Relaxed structures: P4/mmm TiAl(001) on P63/mmc TlInS2(0001)

10 cells of TiAl(001) on 6 of TlInS2(0001), with [110] along [11-20]; the film is strained by +0.6% and −3.2% in the plane and +1.5% along its normal. The learned potential PET-MAD placed the film on the substrate, for up to three pairs of terminations. DFT then relaxed up to 6 Å on each side of the interface, with the rest of the substrate held and the rest of the film rigid, and the same atoms of each slab alone.

The interface (30 Al, 18 In, 36 S, 30 Ti and 18 Tl atoms), relaxed in r2SCAN+rVV10:
132
Lattice="-7.6843 0 0 -1.9211 -9.9822 0 0 0 48" pbc="T T F"
Tl -7.652 -8.852 6.948
Tl -1.889 -5.525 6.948
Tl -3.81 -2.198 6.948
S -5.779 -7.77 8.923
S -1.906 -7.753 8.886
S -7.7 -4.443 8.923
S -3.827 -4.425 8.886
S -5.748 -1.098 8.886
S -1.936 -1.115 8.923
In -5.744 -9.97 10.344
In -3.861 -6.663 10.345
In -7.665 -6.643 10.344
In -5.782 -3.336 10.345
In -1.902 -3.315 10.344
In -0.019 -0.008 10.345
S -7.707 -8.884 11.784
S -3.827 -8.861 11.789
S -1.944 -5.557 11.784
S -5.747 -5.534 11.789
S -7.669 -2.207 11.789
S -3.865 -2.229 11.784
Tl -5.763 -7.764 14.061
Tl -1.921 -7.764 14.061
Tl -7.684 -4.436 14.061
Tl -3.842 -4.436 14.061
Tl -5.763 -1.109 14.061
Tl -1.921 -1.109 14.061
S -7.684 -8.873 16.334
S -3.842 -8.873 16.334
S -5.763 -5.546 16.334
S -1.921 -5.546 16.334
S -7.684 -2.218 16.334
S -3.842 -2.218 16.334
In -7.684 -6.655 17.778
In -3.842 -6.655 17.778
In -5.763 -3.327 17.778
In -1.921 -3.327 17.778
In -3.842 0 17.778
In 0 0 17.778
S -5.763 -7.764 19.222
S -1.921 -7.764 19.222
S -7.684 -4.436 19.222
S -3.842 -4.436 19.222
S -5.763 -1.109 19.222
S -1.921 -1.109 19.222
Tl -7.684 -8.873 21.495
Tl -3.842 -8.873 21.495
Tl -5.763 -5.546 21.495
Tl -1.921 -5.546 21.495
Tl -7.684 -2.218 21.495
Tl -3.842 -2.218 21.495
S -1.912 -7.793 23.748
S -7.68 -4.456 23.747
S -5.786 -1.106 23.744
S -5.787 -7.745 23.791
S -3.813 -4.408 23.797
S -1.963 -1.101 23.765
In -5.792 -9.973 25.164
In -7.712 -6.651 25.189
In -3.829 -6.659 25.205
In -5.805 -3.322 25.22
In -1.881 -3.313 25.204
In -0.028 -0.038 25.242
S -3.817 -8.861 26.64
S -7.709 -2.236 26.647
S -7.691 -8.923 26.695
S -1.899 -5.599 26.667
S -5.708 -5.53 26.652
S -3.913 -2.211 26.688
Tl -2.167 -7.709 28.499
Tl -5.579 -0.994 28.545
Tl -4.155 -4.427 28.558
Ti -6.871 -8.426 30.918
Ti -4.961 -6.456 30.947
Ti -6.911 -4.471 30.931
Ti -1.124 -2.448 30.919
Ti -8.819 -6.436 30.983
Ti -4.961 -2.446 31.001
Ti -6.886 -0.453 31.032
Ti -3.01 -0.427 30.966
Ti -3.042 -8.457 31.071
Ti -3.039 -4.423 31.069
Al -6.881 -6.44 32.935
Al -4.991 -4.453 32.947
Al -1.094 -4.434 32.95
Al -6.894 -2.463 32.941
Al -4.949 -0.44 32.945
Al -8.774 -8.432 32.956
Al -4.991 -8.438 32.952
Al -3.052 -6.44 32.96
Al -3.029 -2.429 32.952
Al -1.131 -0.47 32.962
Ti -6.882 -8.436 35.028
Ti -3.043 -8.436 34.994
Ti -8.801 -6.441 35.01
Ti -4.968 -6.439 35.017
Ti -6.886 -4.444 35.018
Ti -3.041 -4.443 34.986
Ti -4.965 -2.449 35.007
Ti -1.119 -2.448 35.024
Ti -6.879 -0.453 35.001
Ti -3.043 -0.452 35.015
Al -8.805 -8.437 37.06
Al -4.963 -8.437 37.06
Al -6.884 -6.44 37.06
Al -3.042 -6.44 37.06
Al -4.963 -4.444 37.06
Al -1.121 -4.444 37.06
Al -6.884 -2.447 37.06
Al -3.042 -2.447 37.06
Al -4.963 -0.451 37.06
Al -1.121 -0.451 37.06
Ti -6.883 -8.437 39.13
Ti -3.041 -8.437 39.13
Ti -8.804 -6.44 39.13
Ti -4.962 -6.44 39.13
Ti -6.883 -4.444 39.13
Ti -3.041 -4.444 39.13
Ti -4.962 -2.447 39.13
Ti -1.12 -2.447 39.13
Ti -6.883 -0.451 39.13
Ti -3.041 -0.451 39.13
Al -8.806 -8.435 41.091
Al -4.964 -8.435 41.091
Al -6.885 -6.438 41.091
Al -3.043 -6.438 41.091
Al -4.964 -4.442 41.091
Al -1.122 -4.442 41.091
Al -6.885 -2.445 41.091
Al -3.043 -2.445 41.091
Al -4.964 -0.449 41.091
Al -1.122 -0.449 41.091

The strained slab of P4/mmm TiAl(001) alone (30 Al and 30 Ti atoms), relaxed in r2SCAN+rVV10:
60
Lattice="-7.6843 0 0 -1.9211 -9.9822 0 0 0 24" pbc="T T F"
Ti -6.892 -8.433 6.901
Ti -3.05 -8.433 6.901
Ti -8.813 -6.437 6.901
Ti -4.971 -6.437 6.901
Ti -6.892 -4.44 6.901
Ti -3.05 -4.44 6.901
Ti -4.971 -2.444 6.901
Ti -1.129 -2.444 6.901
Ti -6.892 -0.447 6.901
Ti -3.05 -0.447 6.901
Al -8.813 -8.433 8.878
Al -4.971 -8.433 8.878
Al -6.892 -6.437 8.878
Al -3.05 -6.437 8.878
Al -4.971 -4.44 8.878
Al -1.129 -4.44 8.878
Al -6.892 -2.444 8.878
Al -3.05 -2.444 8.878
Al -4.971 -0.447 8.878
Al -1.129 -0.447 8.878
Ti -6.892 -8.433 10.964
Ti -3.05 -8.433 10.964
Ti -8.813 -6.437 10.964
Ti -4.971 -6.437 10.964
Ti -6.892 -4.44 10.964
Ti -3.05 -4.44 10.964
Ti -4.971 -2.444 10.964
Ti -1.129 -2.444 10.964
Ti -6.892 -0.447 10.964
Ti -3.05 -0.447 10.964
Al -8.813 -8.433 13.006
Al -4.971 -8.433 13.006
Al -6.892 -6.437 13.006
Al -3.05 -6.437 13.006
Al -4.971 -4.44 13.006
Al -1.129 -4.44 13.006
Al -6.892 -2.444 13.006
Al -3.05 -2.444 13.006
Al -4.971 -0.447 13.006
Al -1.129 -0.447 13.006
Ti -6.891 -8.433 15.075
Ti -3.049 -8.433 15.075
Ti -8.812 -6.437 15.075
Ti -4.97 -6.437 15.075
Ti -6.891 -4.44 15.075
Ti -3.049 -4.44 15.075
Ti -4.97 -2.444 15.075
Ti -1.128 -2.444 15.075
Ti -6.891 -0.447 15.075
Ti -3.049 -0.447 15.075
Al -8.814 -8.431 17.036
Al -4.972 -8.431 17.036
Al -6.893 -6.435 17.036
Al -3.051 -6.435 17.036
Al -4.972 -4.438 17.036
Al -1.13 -4.438 17.036
Al -6.893 -2.442 17.036
Al -3.051 -2.442 17.036
Al -4.972 -0.445 17.036
Al -1.13 -0.445 17.036

The interface (30 Al, 18 In, 36 S, 30 Ti and 18 Tl atoms), relaxed in r2SCAN+rVV10:
132
Lattice="-7.6843 0 0 -1.9211 -9.9822 0 0 0 48" pbc="T T F"
Tl -7.652 -8.852 6.934
Tl -1.889 -5.525 6.934
Tl -3.81 -2.198 6.934
S -5.779 -7.77 8.909
S -1.906 -7.753 8.872
S -7.7 -4.443 8.909
S -3.827 -4.425 8.872
S -5.748 -1.098 8.872
S -1.936 -1.115 8.909
In -5.744 -9.97 10.329
In -3.861 -6.663 10.331
In -7.665 -6.643 10.329
In -5.782 -3.336 10.331
In -1.902 -3.315 10.329
In -0.019 -0.008 10.331
S -7.707 -8.884 11.77
S -3.827 -8.861 11.775
S -1.944 -5.557 11.77
S -5.747 -5.534 11.775
S -7.669 -2.207 11.775
S -3.865 -2.229 11.77
Tl -5.763 -7.764 14.047
Tl -1.921 -7.764 14.047
Tl -7.684 -4.436 14.047
Tl -3.842 -4.436 14.047
Tl -5.763 -1.109 14.047
Tl -1.921 -1.109 14.047
S -7.684 -8.873 16.32
S -3.842 -8.873 16.32
S -5.763 -5.546 16.32
S -1.921 -5.546 16.32
S -7.684 -2.218 16.32
S -3.842 -2.218 16.32
In -7.684 -6.655 17.764
In -3.842 -6.655 17.764
In -5.763 -3.327 17.764
In -1.921 -3.327 17.764
In -3.842 0 17.764
In 0 0 17.764
S -5.763 -7.764 19.208
S -1.921 -7.764 19.208
S -7.684 -4.436 19.208
S -3.842 -4.436 19.208
S -5.763 -1.109 19.208
S -1.921 -1.109 19.208
Tl -7.684 -8.873 21.48
Tl -3.842 -8.873 21.48
Tl -5.763 -5.546 21.48
Tl -1.921 -5.546 21.48
Tl -7.684 -2.218 21.48
Tl -3.842 -2.218 21.48
S -5.772 -7.771 23.749
S -1.928 -7.744 23.737
S -3.852 -4.449 23.716
S -1.918 -1.122 23.743
S -7.706 -4.429 23.773
S -5.747 -1.095 23.758
In -1.93 -9.972 25.184
In -7.684 -6.651 25.177
In -3.863 -6.664 25.211
In -5.761 -3.339 25.202
In -1.958 -3.339 25.166
In -3.832 -0.003 25.172
S -3.848 -8.893 26.618
S -7.712 -8.828 26.645
S -5.748 -5.533 26.632
S -7.655 -2.197 26.624
S -3.83 -2.246 26.63
S -1.949 -5.551 26.669
Tl -1.969 -7.941 28.449
Tl -3.904 -4.403 28.453
Tl -6.167 -1.246 28.641
Al -8.628 -9.524 30.971
Al -4.76 -9.52 31.026
Al -6.706 -7.523 31.017
Al -2.859 -7.476 31.033
Al -8.573 -5.517 31.032
Al -4.784 -5.51 31.035
Al -6.678 -3.516 31.006
Al -2.783 -3.543 31.032
Al -4.727 -1.583 31.004
Al -0.886 -1.529 31.001
Ti -6.686 -9.539 32.886
Ti -2.852 -9.5 32.919
Ti -8.601 -7.524 32.941
Ti -4.785 -7.509 32.922
Ti -2.828 -5.515 32.929
Ti -4.743 -3.542 32.946
Ti -2.809 -1.548 32.917
Ti -6.681 -5.516 32.963
Ti -0.897 -3.532 32.989
Ti -6.677 -1.534 32.963
Al -8.597 -9.517 35.042
Al -4.762 -9.518 35.041
Al -6.678 -7.526 35.05
Al -2.842 -7.524 35.046
Al -4.748 -1.528 35.046
Al -8.601 -5.529 35.058
Al -4.754 -5.53 35.055
Al -6.67 -3.529 35.06
Al -2.833 -3.525 35.057
Al -0.917 -1.529 35.053
Ti -6.677 -9.519 37.114
Ti -2.835 -9.519 37.114
Ti -8.598 -7.522 37.114
Ti -4.756 -7.522 37.114
Ti -6.677 -5.526 37.114
Ti -2.835 -5.526 37.114
Ti -4.756 -3.529 37.114
Ti -0.914 -3.529 37.114
Ti -6.677 -1.533 37.114
Ti -2.835 -1.533 37.114
Al -8.6 -9.517 39.156
Al -4.758 -9.517 39.156
Al -6.679 -7.52 39.156
Al -2.837 -7.52 39.156
Al -8.6 -5.524 39.156
Al -4.758 -5.524 39.156
Al -6.679 -3.527 39.156
Al -2.837 -3.527 39.156
Al -4.758 -1.531 39.156
Al -0.915 -1.531 39.156
Ti -6.681 -9.521 41.114
Ti -2.839 -9.521 41.114
Ti -8.602 -7.525 41.114
Ti -4.76 -7.525 41.114
Ti -6.681 -5.529 41.114
Ti -2.839 -5.529 41.114
Ti -4.76 -3.532 41.114
Ti -0.918 -3.532 41.114
Ti -6.681 -1.536 41.114
Ti -2.839 -1.536 41.114

The strained slab of P4/mmm TiAl(001) alone (30 Al and 30 Ti atoms), relaxed in r2SCAN+rVV10:
60
Lattice="-7.6843 0 0 -1.9211 -9.9822 0 0 0 24" pbc="T T F"
Al -8.605 -9.518 6.971
Al -4.762 -9.519 6.971
Al -6.684 -7.522 6.971
Al -2.841 -7.522 6.971
Al -8.604 -5.526 6.971
Al -4.762 -5.526 6.971
Al -6.684 -3.53 6.971
Al -2.841 -3.529 6.971
Al -4.762 -1.533 6.971
Al -0.92 -1.533 6.971
Ti -6.683 -9.518 8.9
Ti -2.841 -9.518 8.9
Ti -8.604 -7.522 8.9
Ti -4.762 -7.522 8.9
Ti -6.683 -5.526 8.9
Ti -2.841 -5.526 8.9
Ti -4.762 -3.529 8.9
Ti -0.92 -3.529 8.9
Ti -6.683 -1.533 8.9
Ti -2.841 -1.533 8.9
Al -8.604 -9.519 10.991
Al -4.762 -9.519 10.991
Al -6.683 -7.522 10.991
Al -2.841 -7.522 10.991
Al -8.604 -5.526 10.991
Al -4.762 -5.526 10.991
Al -6.683 -3.529 10.991
Al -2.841 -3.529 10.991
Al -4.762 -1.533 10.991
Al -0.92 -1.533 10.991
Ti -6.683 -9.519 13.037
Ti -2.841 -9.519 13.037
Ti -8.604 -7.523 13.037
Ti -4.762 -7.523 13.037
Ti -6.683 -5.526 13.037
Ti -2.841 -5.526 13.037
Ti -4.762 -3.53 13.037
Ti -0.919 -3.53 13.037
Ti -6.683 -1.533 13.037
Ti -2.841 -1.533 13.037
Al -8.605 -9.517 15.079
Al -4.763 -9.517 15.079
Al -6.684 -7.521 15.079
Al -2.842 -7.521 15.079
Al -8.605 -5.524 15.079
Al -4.763 -5.524 15.079
Al -6.684 -3.528 15.079
Al -2.842 -3.528 15.079
Al -4.763 -1.531 15.079
Al -0.921 -1.531 15.079
Ti -6.687 -9.522 17.037
Ti -2.844 -9.522 17.037
Ti -8.608 -7.525 17.037
Ti -4.766 -7.525 17.037
Ti -6.687 -5.529 17.037
Ti -2.844 -5.529 17.037
Ti -4.766 -3.533 17.037
Ti -0.923 -3.533 17.037
Ti -6.687 -1.536 17.037
Ti -2.844 -1.536 17.037
